Relaxed structures: Pm-3m CoAl(110) on P4/mbm Ta3B2(100)

9 cells of CoAl(110) on 5 of Ta3B2(100), with [1-1-2] along [01-1]; the film is strained by +2.8% and −2.6% in the plane and −0.2% along its normal. The learned potential PET-MAD placed the film on the substrate, for up to three pairs of terminations. DFT then relaxed up to 6 Å on each side of the interface, with the rest of the substrate held and the rest of the film rigid, and the same atoms of each slab alone.

The interface (54 Al, 40 B, 54 Co and 60 Ta atoms), relaxed in r2SCAN+rVV10:
208
Lattice="3.2802 6.1691 0 -13.1208 6.1691 0 0 0 38.4" pbc="T T F"
Ta -0.001 0.153 7.617
Ta -9.841 6.322 7.617
Ta -6.561 6.322 7.617
Ta -3.281 6.322 7.617
Ta -0.001 6.322 7.617
B -3.283 2.331 8.459
B -0.002 2.331 8.459
B -9.843 8.501 8.459
B -6.563 8.501 8.459
B -3.283 8.501 8.459
Ta -8.203 4.154 8.665
Ta -4.923 4.154 8.665
Ta -1.643 4.154 8.665
Ta 1.638 4.154 8.665
Ta -8.203 10.323 8.665
Ta -1.641 1.045 9.586
Ta -11.481 7.214 9.586
Ta -8.201 7.214 9.586
Ta -4.921 7.214 9.586
Ta -1.641 7.214 9.586
B -9.842 5.463 9.933
B -6.562 5.463 9.933
B -3.281 5.463 9.933
B -0.001 5.463 9.933
B -9.842 11.633 9.933
Ta -6.561 3.098 10.653
Ta -3.281 3.098 10.653
Ta 0 3.098 10.653
Ta -9.841 9.267 10.653
Ta -6.561 9.267 10.653
B -0.001 0.662 11.343
B -9.842 6.831 11.343
B -6.562 6.831 11.343
B -3.281 6.831 11.343
B -0.001 6.831 11.343
Ta -8.201 5.074 11.746
Ta -4.921 5.074 11.746
Ta -1.641 5.074 11.746
Ta 1.639 5.074 11.746
Ta -8.201 11.243 11.746
Ta -1.641 1.992 12.651
Ta -11.482 8.161 12.651
Ta -8.202 8.161 12.651
Ta -4.921 8.161 12.651
Ta -1.641 8.161 12.651
B -6.56 3.754 13.065
B -3.28 3.754 13.065
B 0 3.754 13.065
B -9.841 9.924 13.065
B -6.56 9.924 13.065
Ta 0 0 13.735
Ta -9.841 6.169 13.735
Ta -6.56 6.169 13.735
Ta -3.28 6.169 13.735
Ta 0 6.169 13.735
B -3.277 2.421 14.39
B 0.003 2.418 14.408
B -9.843 8.589 14.404
B -6.562 8.583 14.394
B -3.279 8.594 14.402
Ta -4.928 4.195 14.845
Ta -1.633 4.192 14.845
Ta -8.205 10.355 14.845
Ta -8.199 4.186 14.855
Ta 1.64 4.191 14.863
Ta -1.631 1.072 15.716
Ta -11.486 7.238 15.729
Ta -8.207 7.236 15.718
Ta -4.917 7.242 15.701
Ta -1.637 7.261 15.703
B -9.839 5.488 16.208
B -6.568 5.486 16.199
B -3.268 5.511 16.192
B 0.014 5.496 16.196
B -9.839 11.661 16.221
Ta -3.278 3.119 16.784
Ta -6.55 9.234 16.8
Ta -9.852 9.255 16.834
Ta -6.564 3.096 16.853
Ta -0.007 3.076 16.858
B 0.008 0.691 17.433
B -6.572 6.85 17.386
B -3.257 6.879 17.413
B -0.006 6.873 17.403
B -9.851 6.841 17.46
Ta -1.617 5.135 17.939
Ta -4.928 5.184 17.965
Ta -8.17 11.257 17.964
Ta -8.22 5.135 18.053
Ta 1.64 5.171 18.091
Ta -1.771 1.861 18.726
Ta -8.227 8.085 18.696
Ta -1.584 8.173 18.729
Ta -4.889 7.933 18.768
Ta -11.461 8.084 18.794
B -3.288 3.776 18.996
B -6.529 9.702 18.982
B -0.049 3.69 19.1
B -9.829 9.83 19.102
B -6.584 3.659 19.186
Al -2.779 5.851 20.506
Co -7.35 5.553 20.627
Al -9.644 6.475 20.616
Co -0.543 4.845 20.703
Al -9.023 11.318 20.727
Al 1.672 3.876 20.771
Al -5.162 4.437 20.758
Co 2.014 6.332 20.799
Co -6.834 10.315 20.757
Co -2.985 3.388 20.875
Co -4.904 6.866 20.926
Al -0.187 7.213 20.873
Co -2.54 8.246 20.911
Co -9.334 8.851 20.869
Al -0.739 2.494 21.025
Co -11.815 7.5 21.04
Al -6.991 7.925 20.978
Al -4.607 9.407 20.959
Al -4.367 2.773 22.813
Al -1.778 4.183 22.81
Al -8.738 4.869 22.783
Co -3.969 5.15 22.802
Al 0.747 5.541 22.783
Co -10.918 5.843 22.813
Al -6.181 6.169 22.831
Co -1.477 6.547 22.796
Co -8.364 7.217 22.822
Al -8.025 9.64 22.815
Co -10.2 10.653 22.83
Al -0.017 0.686 22.886
Co -2.167 1.771 22.878
Co 0.437 3.149 22.893
Co -6.545 3.818 22.859
Al -3.656 7.552 22.877
Al -10.528 8.252 22.869
Co -5.814 8.621 22.89
Al -0.892 2.442 24.831
Co -3.077 3.46 24.821
Al 1.673 3.819 24.837
Al -5.255 4.492 24.815
Co -0.523 4.841 24.813
Co -7.455 5.521 24.818
Al -2.717 5.853 24.814
Co 2.014 6.205 24.832
Al -9.646 6.531 24.814
Co -4.907 6.889 24.828
Al -0.174 7.229 24.812
Co -11.823 7.578 24.831
Al -7.098 7.91 24.826
Co -2.35 8.258 24.822
Co -9.269 8.939 24.828
Al -4.531 9.302 24.834
Co -6.724 10.307 24.818
Al -8.905 11.342 24.814
Al 0.018 0.719 26.813
Co -2.168 1.748 26.806
Al -4.356 2.776 26.813
Co 0.384 3.119 26.806
Co -6.541 3.804 26.806
Al -1.804 4.147 26.813
Al -8.729 4.832 26.813
Co -3.99 5.175 26.806
Al 0.747 5.518 26.813
Co -10.915 5.861 26.806
Al -6.178 6.203 26.813
Co -1.439 6.546 26.806
Co -8.364 7.232 26.806
Al -3.627 7.574 26.813
Al -10.552 8.259 26.813
Co -5.812 8.603 26.806
Al -8 9.63 26.813
Co -10.186 10.659 26.806
Al -0.893 2.433 28.798
Co -3.08 3.462 28.754
Al 1.658 3.804 28.798
Al -5.267 4.49 28.798
Co -0.528 4.833 28.754
Co -7.453 5.518 28.754
Al -2.716 5.861 28.798
Co 2.023 6.204 28.754
Al -9.641 6.546 28.798
Co -4.902 6.889 28.754
Al -0.164 7.231 28.798
Co -11.827 7.574 28.754
Al -7.089 7.917 28.798
Co -2.351 8.26 28.754
Co -9.276 8.945 28.754
Al -4.538 9.288 28.798
Co -6.724 10.316 28.754
Al -8.912 11.344 28.798
Co -2.169 1.748 30.685
Co 0.382 3.119 30.685
Co -6.543 3.805 30.685
Co -3.991 5.176 30.685
Co -10.916 5.861 30.685
Co -1.44 6.547 30.685
Co -8.365 7.232 30.685
Co -5.814 8.603 30.685
Co -10.187 10.659 30.685
Al 0.018 0.723 30.835
Al -4.356 2.779 30.835
Al -1.805 4.15 30.835
Al -8.73 4.835 30.835
Al 0.747 5.521 30.835
Al -6.178 6.206 30.835
Al -3.627 7.577 30.835
Al -10.552 8.263 30.835
Al -8.001 9.633 30.835

The strained slab of Pm-3m CoAl(110) alone (54 Al and 54 Co atoms), relaxed in r2SCAN+rVV10:
108
Lattice="3.2802 6.1691 0 -13.1208 6.1691 0 0 0 23.04" pbc="T T F"
Al -0.887 2.419 6.436
Al 1.664 3.79 6.436
Al -5.261 4.476 6.436
Al -2.709 5.847 6.436
Al -9.634 6.532 6.436
Al -0.158 7.218 6.436
Al -7.083 7.903 6.436
Al -4.532 9.274 6.436
Al -8.905 11.33 6.436
Co -3.074 3.447 6.638
Co -0.523 4.818 6.638
Co -7.447 5.504 6.638
Co 2.029 6.189 6.638
Co -4.896 6.875 6.638
Co -11.821 7.56 6.638
Co -2.345 8.246 6.638
Co -9.27 8.931 6.638
Co -6.719 10.302 6.638
Al 0.024 0.706 8.528
Al -4.35 2.762 8.528
Al -1.798 4.133 8.528
Al -8.723 4.818 8.528
Al 0.753 5.504 8.528
Al -6.172 6.189 8.528
Al -3.621 7.56 8.528
Al -10.546 8.246 8.528
Al -7.994 9.616 8.528
Co -2.163 1.734 8.555
Co 0.388 3.105 8.555
Co -6.536 3.79 8.555
Co -3.985 5.161 8.555
Co -10.91 5.846 8.555
Co -1.434 6.532 8.555
Co -8.359 7.217 8.555
Co -5.807 8.588 8.555
Co -10.181 10.645 8.555
Al -0.887 2.419 10.518
Co -3.074 3.447 10.528
Al 1.664 3.79 10.518
Al -5.261 4.476 10.518
Co -0.523 4.818 10.528
Co -7.448 5.504 10.528
Al -2.709 5.846 10.518
Co 2.029 6.189 10.528
Al -9.634 6.532 10.518
Co -4.896 6.875 10.528
Al -0.158 7.217 10.518
Co -11.821 7.56 10.528
Al -7.083 7.903 10.518
Co -2.345 8.245 10.528
Co -9.27 8.931 10.528
Al -4.532 9.274 10.518
Co -6.719 10.302 10.528
Al -8.905 11.33 10.518
Al 0.023 0.705 12.513
Co -2.162 1.734 12.507
Al -4.35 2.761 12.513
Co 0.389 3.104 12.507
Co -6.536 3.79 12.507
Al -1.799 4.132 12.513
Al -8.724 4.818 12.513
Co -3.985 5.161 12.507
Al 0.752 5.503 12.513
Co -10.91 5.846 12.507
Al -6.173 6.189 12.513
Co -1.433 6.532 12.507
Co -8.358 7.217 12.507
Al -3.621 7.56 12.513
Al -10.546 8.245 12.513
Co -5.807 8.588 12.507
Al -7.995 9.616 12.513
Co -10.181 10.645 12.507
Al -0.888 2.419 14.499
Co -3.074 3.447 14.454
Al 1.663 3.79 14.499
Al -5.262 4.475 14.499
Co -0.523 4.818 14.454
Co -7.448 5.504 14.454
Al -2.71 5.846 14.499
Co 2.028 6.189 14.454
Al -9.635 6.532 14.499
Co -4.897 6.875 14.454
Al -0.159 7.217 14.499
Co -11.822 7.56 14.454
Al -7.084 7.903 14.499
Co -2.345 8.246 14.454
Co -9.27 8.931 14.454
Al -4.533 9.273 14.499
Co -6.719 10.302 14.454
Al -8.906 11.33 14.499
Co -2.164 1.734 16.385
Co 0.388 3.105 16.385
Co -6.537 3.79 16.385
Co -3.986 5.161 16.385
Co -10.911 5.847 16.385
Co -1.435 6.532 16.385
Co -8.36 7.218 16.385
Co -5.808 8.588 16.385
Co -10.182 10.645 16.385
Al 0.023 0.708 16.536
Al -4.351 2.764 16.536
Al -1.799 4.135 16.536
Al -8.724 4.821 16.536
Al 0.752 5.506 16.536
Al -6.173 6.192 16.536
Al -3.622 7.563 16.536
Al -10.547 8.248 16.536
Al -7.995 9.619 16.536

The interface (54 Al, 40 B, 54 Co and 60 Ta atoms), relaxed in r2SCAN+rVV10:
208
Lattice="3.2802 6.1691 0 -13.1208 6.1691 0 0 0 36" pbc="T T F"
Ta -1.642 0.912 6.507
Ta -11.482 7.081 6.507
Ta -8.202 7.081 6.507
Ta -4.922 7.081 6.507
Ta -1.642 7.081 6.507
B -9.842 5.575 6.981
B -6.562 5.575 6.981
B -3.281 5.575 6.981
B -0.001 5.575 6.981
B -9.842 11.744 6.981
Ta -6.561 3.094 7.295
Ta -3.281 3.094 7.295
Ta -0.001 3.094 7.295
Ta -9.841 9.263 7.295
Ta -6.561 9.263 7.295
B -0.003 0.746 8.176
B -9.843 6.915 8.176
B -6.563 6.915 8.176
B -3.283 6.915 8.176
B -0.002 6.915 8.176
Ta -8.2 5.08 8.573
Ta -4.92 5.08 8.573
Ta -1.64 5.08 8.573
Ta 1.64 5.08 8.573
Ta -8.2 11.249 8.573
Ta -1.64 2.004 9.411
Ta -11.481 8.174 9.411
Ta -8.2 8.174 9.411
Ta -4.92 8.174 9.411
Ta -1.64 8.174 9.411
B -6.561 3.754 9.845
B -3.281 3.754 9.845
B -0.001 3.754 9.845
B -9.842 9.923 9.845
B -6.561 9.923 9.845
Ta 0 0.01 10.534
Ta -9.841 6.179 10.534
Ta -6.56 6.179 10.534
Ta -3.28 6.179 10.534
Ta 0 6.179 10.534
B -3.28 2.416 11.178
B 0 2.416 11.178
B -9.84 8.585 11.178
B -6.56 8.585 11.178
B -3.28 8.585 11.178
Ta -8.201 4.179 11.612
Ta -4.92 4.179 11.612
Ta -1.64 4.179 11.612
Ta 1.64 4.179 11.612
Ta -8.201 10.348 11.612
Ta -1.64 1.094 12.508
Ta -11.481 7.263 12.508
Ta -8.201 7.263 12.508
Ta -4.92 7.263 12.508
Ta -1.64 7.263 12.508
B -9.837 5.5 12.968
B -6.561 5.502 12.964
B -3.272 5.505 12.958
B 0.006 5.5 12.961
B -9.829 11.666 12.958
Ta -6.567 3.1 13.577
Ta -3.272 3.104 13.576
Ta 0.01 3.098 13.6
Ta -9.844 9.262 13.597
Ta -6.563 9.26 13.599
B 0.011 0.665 14.285
B -9.853 6.836 14.298
B -6.568 6.832 14.285
B -3.283 6.835 14.278
B 0.009 6.829 14.282
Ta -8.202 5.115 14.721
Ta -4.92 5.116 14.698
Ta -1.631 5.124 14.719
Ta 1.649 5.115 14.7
Ta -8.198 11.279 14.718
Ta -1.622 1.971 15.525
Ta -1.627 8.138 15.492
Ta -8.217 8.121 15.552
Ta -4.919 8.125 15.556
Ta -11.473 8.155 15.591
B -6.556 3.836 15.906
B -3.283 3.778 15.892
B -9.855 9.964 15.946
B 0.014 3.814 15.967
B -6.552 9.923 15.951
Ta 0.018 0.052 16.807
Ta -6.553 6.196 16.877
Ta -3.287 6.229 16.933
Ta 0.038 6.265 16.871
Ta -9.814 6.186 16.975
B -3.224 8.663 17.069
B -3.297 2.418 17.163
B 0 2.484 17.238
B -6.588 8.569 17.212
B -9.844 8.589 17.297
Ta -4.898 4.032 17.551
Ta -1.669 4.028 17.559
Ta -8.215 10.2 17.559
Ta -8.181 3.954 17.658
Ta 1.665 4.136 17.655
Co -3.544 1.721 19.194
Al -5.044 7.339 19.321
Al -12.012 7.955 19.28
Co -7.122 8.468 19.346
Al 1.87 6.656 19.384
Co -9.783 7.098 19.393
Al -7.64 6.026 19.515
Co -2.885 6.24 19.456
Al -2.64 8.627 19.458
Co -9.062 11.731 19.472
Co -0.917 2.986 19.606
Al -0.587 5.443 19.574
Al -3.247 3.965 19.745
Al -10.038 4.725 19.666
Co -5.517 4.939 19.667
Al -9.548 9.381 19.651
Co 1.455 4.238 19.943
Co -4.67 9.768 19.922
Co -0.126 1.2 21.523
Al -2.314 2.214 21.491
Al -4.155 5.682 21.546
Al -11.067 6.378 21.489
Co -6.342 6.71 21.55
Al -1.583 7.048 21.476
Al -8.515 7.726 21.496
Co -4.524 3.245 21.571
Co -1.939 4.656 21.59
Co -8.869 5.35 21.625
Co 0.607 6.029 21.579
Co -3.776 8.025 21.557
Co -10.724 8.736 21.597
Al -6.022 9.045 21.599
Co -8.14 10.125 21.555
Al -10.279 11.195 21.603
Al 0.168 3.568 21.675
Al -6.655 4.317 21.664
Al -3.233 3.946 23.543
Co -2.866 6.341 23.545
Al 1.878 6.705 23.544
Co -9.794 7.036 23.547
Al -5.054 7.373 23.546
Co -0.315 7.726 23.532
Al -9.43 9.427 23.546
Co -1.063 2.921 23.572
Co 1.511 4.299 23.562
Co -5.408 4.977 23.572
Al -0.678 5.341 23.559
Al -7.599 6.028 23.561
Al -11.984 8.049 23.552
Co -7.253 8.412 23.555
Al -2.506 8.726 23.551
Co -4.693 9.774 23.56
Al -6.88 10.813 23.554
Co -9.052 11.833 23.555
Co -0.134 1.21 25.537
Al -2.322 2.237 25.544
Co -4.507 3.266 25.537
Al 0.23 3.608 25.544
Al -6.695 4.294 25.544
Co -1.956 4.637 25.537
Co -8.881 5.322 25.537
Al -4.144 5.665 25.544
Co 0.595 6.008 25.537
Al -11.069 6.35 25.544
Co -6.33 6.693 25.537
Al -1.593 7.035 25.544
Al -8.517 7.721 25.544
Co -3.778 8.064 25.537
Co -10.703 8.75 25.537
Al -5.966 9.092 25.544
Co -8.152 10.12 25.537
Al -10.34 11.148 25.544
Co -1.046 2.923 27.485
Al -3.233 3.951 27.529
Co 1.506 4.294 27.485
Co -5.419 4.98 27.485
Al -0.682 5.322 27.529
Al -7.606 6.007 27.529
Co -2.868 6.35 27.485
Al 1.87 6.693 27.529
Co -9.793 7.036 27.485
Al -5.055 7.378 27.529
Co -0.317 7.721 27.485
Al -11.98 8.064 27.529
Co -7.242 8.407 27.485
Al -2.504 8.749 27.529
Al -9.429 9.435 27.529
Co -4.69 9.778 27.485
Al -6.878 10.806 27.529
Co -9.064 11.834 27.485
Co -0.135 1.21 29.416
Co -4.509 3.266 29.416
Co -1.957 4.637 29.416
Co -8.882 5.323 29.416
Co 0.594 6.008 29.416
Co -6.331 6.694 29.416
Co -3.78 8.064 29.416
Co -10.704 8.75 29.416
Co -8.153 10.121 29.416
Al -2.322 2.24 29.566
Al 0.229 3.611 29.566
Al -6.695 4.297 29.566
Al -4.144 5.668 29.566
Al -11.069 6.353 29.566
Al -1.593 7.039 29.566
Al -8.518 7.724 29.566
Al -5.966 9.095 29.566
Al -10.34 11.151 29.566

The interface (54 Al, 40 B, 54 Co and 60 Ta atoms), relaxed in r2SCAN+rVV10:
208
Lattice="3.2802 6.1691 0 -13.1208 6.1691 0 0 0 38.4" pbc="T T F"
B -3.283 2.486 7.573
B -0.003 2.486 7.573
B -9.844 8.655 7.573
B -6.564 8.655 7.573
B -3.283 8.655 7.573
Ta -8.204 4.103 7.774
Ta -4.924 4.103 7.774
Ta -1.643 4.103 7.774
Ta 1.637 4.103 7.774
Ta -8.204 10.272 7.774
Ta -1.642 1.071 8.536
Ta -11.483 7.24 8.536
Ta -8.203 7.24 8.536
Ta -4.922 7.24 8.536
Ta -1.642 7.24 8.536
B -9.843 5.458 9.048
B -6.562 5.458 9.048
B -3.282 5.458 9.048
B -0.002 5.458 9.048
B -9.843 11.627 9.048
Ta -6.56 3.09 9.745
Ta -3.28 3.09 9.745
Ta 0 3.09 9.745
Ta -9.841 9.259 9.745
Ta -6.56 9.259 9.745
B -0.002 0.67 10.32
B -9.842 6.84 10.32
B -6.562 6.84 10.32
B -3.282 6.84 10.32
B -0.002 6.84 10.32
Ta -8.201 5.093 10.804
Ta -4.921 5.093 10.804
Ta -1.641 5.093 10.804
Ta 1.64 5.093 10.804
Ta -8.201 11.262 10.804
Ta -1.641 1.975 11.681
Ta -11.482 8.144 11.681
Ta -8.201 8.144 11.681
Ta -4.921 8.144 11.681
Ta -1.641 8.144 11.681
B -6.561 3.758 12.126
B -3.28 3.758 12.126
B 0 3.758 12.126
B -9.841 9.927 12.126
B -6.561 9.927 12.126
Ta 0 0 12.779
Ta -9.841 6.169 12.779
Ta -6.56 6.169 12.779
Ta -3.28 6.169 12.779
Ta 0 6.169 12.779
B -3.28 2.415 13.448
B 0 2.415 13.448
B -9.841 8.584 13.448
B -6.56 8.584 13.448
B -3.28 8.584 13.448
Ta -8.197 4.169 13.867
Ta -4.92 4.169 13.87
Ta -1.643 4.158 13.869
Ta 1.637 4.167 13.867
Ta -8.203 10.331 13.869
Ta -1.64 1.078 14.783
Ta -11.475 7.255 14.774
Ta -8.196 7.269 14.772
Ta -4.919 7.263 14.78
Ta -1.644 7.256 14.764
B -9.836 5.486 15.166
B -6.546 5.497 15.185
B -3.289 5.487 15.18
B -0.003 5.474 15.173
B -9.845 11.654 15.191
Ta -3.294 3.044 15.883
Ta 0.003 3.035 15.891
Ta -9.828 9.219 15.865
Ta -6.563 9.228 15.887
Ta -3.273 9.235 15.873
B 0.006 0.657 16.564
B -0.022 6.831 16.569
B -9.829 6.882 16.557
B -6.557 6.871 16.588
B -3.278 6.855 16.552
Ta -8.189 5.136 16.871
Ta -4.924 5.097 16.948
Ta -1.65 5.081 16.873
Ta 1.617 5.069 16.914
Ta -8.171 11.27 16.901
Ta -1.637 1.887 17.898
Ta -11.459 8.138 17.899
Ta -4.889 8.158 17.878
Ta -1.652 8.163 17.887
B -6.636 3.829 18.14
B -9.865 9.974 18.075
B -6.464 10.047 18.112
B -0.041 3.749 18.19
B -3.245 3.81 18.17
Ta -8.159 8.374 18.262
Ta -9.804 6.159 18.925
Ta -0.131 6.026 18.969
Ta -3.223 6.098 18.998
Ta -9.811 12.091 19.033
Ta -6.529 6.023 19.101
Co -1.617 3.986 19.332
Co -8.24 4.175 19.389
Al -10.272 9.368 20.392
Al -4.122 3.869 20.549
Al -3.355 8.826 20.482
Al 0.157 2.101 20.594
Al -5.932 8.313 20.563
Co 0.683 4.433 20.716
Co -1.284 7.611 20.74
Co -8.308 8.076 20.79
Al -7.766 10.54 20.752
Co -10.943 6.859 20.897
Co -4.3 6.399 21.001
Al 1.132 6.973 20.962
Al -1.747 5.314 21.13
Co -6.318 4.997 21.17
Al -8.575 5.74 21.15
Co -10.018 11.768 21.235
Al -3.296 2.26 22.816
Co -5.477 3.214 22.824
Al -0.77 3.565 22.793
Al -2.634 7.057 22.837
Al -9.557 7.653 22.847
Co -11.716 8.72 22.819
Co -9.16 10.026 22.824
Al -7.731 4.151 22.913
Co -3.009 4.637 22.943
Al 1.711 4.908 22.922
Co -0.384 6.034 22.875
Co -4.82 8.011 22.899
Al -7.001 9.007 22.88
Co -1.076 1.187 22.959
Co -9.949 5.249 22.978
Al -12.028 6.337 22.996
Co -7.333 6.616 22.955
Al -5.152 5.627 23.064
Al -10.444 9.388 24.848
Al 0.152 1.886 24.882
Co -2.044 2.907 24.861
Al -4.251 3.893 24.89
Co 0.485 4.273 24.875
Co -6.447 4.92 24.921
Al -1.687 5.301 24.863
Al -8.624 5.96 24.884
Co -3.862 6.316 24.929
Al 0.868 6.679 24.879
Co -10.799 7.004 24.919
Al -6.064 7.346 24.897
Co -1.316 7.685 24.863
Co -8.268 8.35 24.885
Al -3.509 8.699 24.859
Co -5.716 9.731 24.892
Al -7.914 10.736 24.891
Co -10.078 11.786 24.893
Co -1.147 1.171 26.871
Al -3.335 2.198 26.877
Co -5.52 3.227 26.871
Al -0.783 3.569 26.877
Al -7.708 4.255 26.877
Co -2.969 4.598 26.871
Al 1.768 4.94 26.877
Co -9.894 5.283 26.871
Al -5.157 5.626 26.877
Co -0.418 5.969 26.871
Al -12.082 6.311 26.877
Co -7.343 6.654 26.871
Al -2.606 6.997 26.877
Al -9.531 7.682 26.877
Co -4.791 8.025 26.871
Co -11.716 8.711 26.871
Al -6.979 9.053 26.877
Co -9.165 10.082 26.871
Co -2.059 2.884 28.819
Co 0.493 4.255 28.819
Co -6.432 4.941 28.819
Co -3.881 6.312 28.819
Co -10.806 6.997 28.819
Co -1.33 7.683 28.819
Co -8.255 8.368 28.819
Co -5.703 9.739 28.819
Co -10.077 11.795 28.819
Al 0.128 1.856 28.863
Al -4.246 3.912 28.863
Al -1.695 5.283 28.863
Al -8.62 5.969 28.863
Al 0.857 6.654 28.863
Al -6.068 7.34 28.863
Al -3.517 8.71 28.863
Al -10.442 9.396 28.863
Al -7.891 10.767 28.863
Co -1.148 1.171 30.749
Co -5.522 3.227 30.749
Co -2.97 4.598 30.749
Co -9.895 5.284 30.749
Co -0.419 5.969 30.749
Co -7.344 6.655 30.749
Co -4.793 8.026 30.749
Co -11.718 8.711 30.749
Co -9.166 10.082 30.749
Al -3.335 2.201 30.9
Al -0.784 3.572 30.9
Al -7.709 4.258 30.9
Al 1.768 4.943 30.9
Al -5.157 5.629 30.9
Al -12.082 6.314 30.9
Al -2.606 7 30.9
Al -9.531 7.685 30.9
Al -6.98 9.056 30.9
